Relaxed structures: P63/mmc Hf(10-10) on Fm-3m Cu(111)

4 cells of Hf(10-10) on 12 of Cu(111), with [0001] along [10-1]; the film is strained by +3.0% and +0.5% in the plane and −1.0% along its normal. The learned potential PET-MAD placed the film on the substrate, for up to three pairs of terminations. DFT then relaxed up to 6 Å on each side of the interface, with the rest of the substrate held and the rest of the film rigid, and the same atoms of each slab alone.

The interface (Cu72Hf40), relaxed in r2SCAN+rVV10:
112
Lattice="-5.0479 0 0 0 -13.1148 0 0 0 38.4" pbc="T T F"
Cu -3.785 -12.391 7.324
Cu -1.261 -12.391 7.324
Cu -5.047 -10.205 7.324
Cu -2.523 -10.205 7.324
Cu -3.785 -8.019 7.324
Cu -1.261 -8.019 7.324
Cu -5.047 -5.834 7.324
Cu -2.523 -5.834 7.324
Cu -3.785 -3.648 7.324
Cu -1.261 -3.648 7.324
Cu -5.047 -1.462 7.324
Cu -2.523 -1.462 7.324
Cu -2.524 -11.663 9.352
Cu 0 -11.663 9.352
Cu -3.786 -9.477 9.352
Cu -1.262 -9.477 9.352
Cu -2.524 -7.291 9.352
Cu 0 -7.291 9.352
Cu -3.786 -5.106 9.352
Cu -1.262 -5.106 9.352
Cu -2.524 -2.92 9.352
Cu 0 -2.92 9.352
Cu -3.786 -0.734 9.352
Cu -1.262 -0.734 9.352
Cu -5.043 -13.113 11.384
Cu -2.519 -13.113 11.384
Cu -3.781 -10.927 11.384
Cu -1.257 -10.927 11.384
Cu -5.043 -8.741 11.384
Cu -2.519 -8.741 11.384
Cu -3.781 -6.555 11.384
Cu -1.257 -6.555 11.384
Cu -5.043 -4.369 11.384
Cu -2.519 -4.369 11.384
Cu -3.781 -2.184 11.384
Cu -1.257 -2.184 11.384
Cu -1.258 -12.367 13.442
Cu -5.042 -10.204 13.432
Cu -2.522 -10.215 13.414
Cu -3.785 -8.01 13.439
Cu -1.27 -7.998 13.425
Cu -5.04 -5.81 13.441
Cu -3.775 -3.657 13.415
Cu -1.256 -3.646 13.433
Cu -2.513 -1.453 13.439
Cu -5.028 -1.44 13.425
Cu -3.787 -12.391 13.476
Cu -2.51 -5.834 13.476
Cu -1.3 -9.464 15.414
Cu -0.02 -7.239 15.449
Cu -4.996 -2.905 15.414
Cu -2.545 -11.678 15.549
Cu -3.74 -9.52 15.456
Cu -3.75 -5.121 15.548
Cu -2.555 -2.963 15.46
Cu -1.228 -0.682 15.45
Cu -0.005 -11.645 15.565
Cu -2.57 -7.323 15.564
Cu -1.242 -5.088 15.565
Cu -3.724 -0.765 15.562
Cu -5.03 -8.759 17.262
Cu -1.262 -2.202 17.267
Cu -1.365 -10.754 17.531
Cu -4.926 -4.196 17.526
Cu -1.341 -6.669 17.575
Cu -4.949 -0.112 17.572
Cu -2.381 -13.06 17.722
Cu -3.908 -6.506 17.719
Cu -3.864 -10.965 17.765
Cu -2.426 -4.412 17.77
Cu -3.611 -2.151 17.944
Cu -2.679 -8.708 17.951
Hf -0.643 -11.913 19.723
Hf -0.51 -8.585 19.684
Hf -0.579 -5.356 19.722
Hf -0.711 -2.027 19.687
Hf -3.042 -6.974 20.344
Hf -3.227 -0.418 20.345
Hf -3.074 -10.246 20.365
Hf -3.195 -3.685 20.366
Hf -0.59 -10.239 22.288
Hf -0.582 -6.982 22.293
Hf -0.63 -3.682 22.289
Hf -0.638 -0.424 22.294
Hf -3.136 -11.889 23.076
Hf -3.119 -8.613 23.089
Hf -3.132 -5.332 23.076
Hf -3.15 -2.056 23.089
Hf -0.609 -11.888 24.977
Hf -0.609 -8.609 24.977
Hf -0.609 -5.33 24.977
Hf -0.609 -2.052 24.977
Hf -3.134 -10.248 25.843
Hf -3.134 -6.969 25.843
Hf -3.134 -3.691 25.843
Hf -3.134 -0.412 25.843
Hf -0.615 -10.248 27.704
Hf -0.615 -6.969 27.704
Hf -0.615 -3.691 27.704
Hf -0.615 -0.412 27.704
Hf -3.136 -11.889 28.579
Hf -3.136 -8.61 28.579
Hf -3.136 -5.331 28.579
Hf -3.136 -2.052 28.579
Hf -0.61 -11.891 30.375
Hf -0.61 -8.612 30.375
Hf -0.61 -5.334 30.375
Hf -0.61 -2.055 30.375
Hf -3.135 -10.253 31.201
Hf -3.135 -6.974 31.201
Hf -3.135 -3.696 31.201
Hf -3.135 -0.417 31.201

The strained slab of P63/mmc Hf(10-10) alone (Hf40), relaxed in r2SCAN+rVV10:
40
Lattice="-5.0479 0 0 0 -13.1148 0 0 0 25.6" pbc="T T F"
Hf -0.603 -11.886 7.019
Hf -0.603 -8.607 7.019
Hf -0.603 -5.329 7.019
Hf -0.603 -2.05 7.019
Hf -3.127 -10.247 7.843
Hf -3.127 -6.968 7.843
Hf -3.127 -3.69 7.843
Hf -3.127 -0.411 7.843
Hf -0.603 -10.247 9.644
Hf -0.603 -6.969 9.644
Hf -0.603 -3.69 9.644
Hf -0.603 -0.411 9.644
Hf -3.127 -11.887 10.496
Hf -3.127 -8.608 10.496
Hf -3.127 -5.329 10.496
Hf -3.127 -2.051 10.496
Hf -0.602 -11.887 12.367
Hf -0.602 -8.608 12.367
Hf -0.602 -5.33 12.367
Hf -0.602 -2.051 12.367
Hf -3.127 -10.247 13.233
Hf -3.127 -6.968 13.233
Hf -3.127 -3.69 13.233
Hf -3.127 -0.411 13.233
Hf -0.607 -10.247 15.094
Hf -0.607 -6.969 15.094
Hf -0.607 -3.69 15.094
Hf -0.607 -0.411 15.094
Hf -3.129 -11.888 15.969
Hf -3.129 -8.609 15.969
Hf -3.129 -5.33 15.969
Hf -3.129 -2.052 15.969
Hf -0.603 -11.89 17.765
Hf -0.603 -8.611 17.765
Hf -0.603 -5.333 17.765
Hf -0.603 -2.054 17.765
Hf -3.127 -10.252 18.591
Hf -3.127 -6.973 18.591
Hf -3.127 -3.695 18.591
Hf -3.127 -0.416 18.591
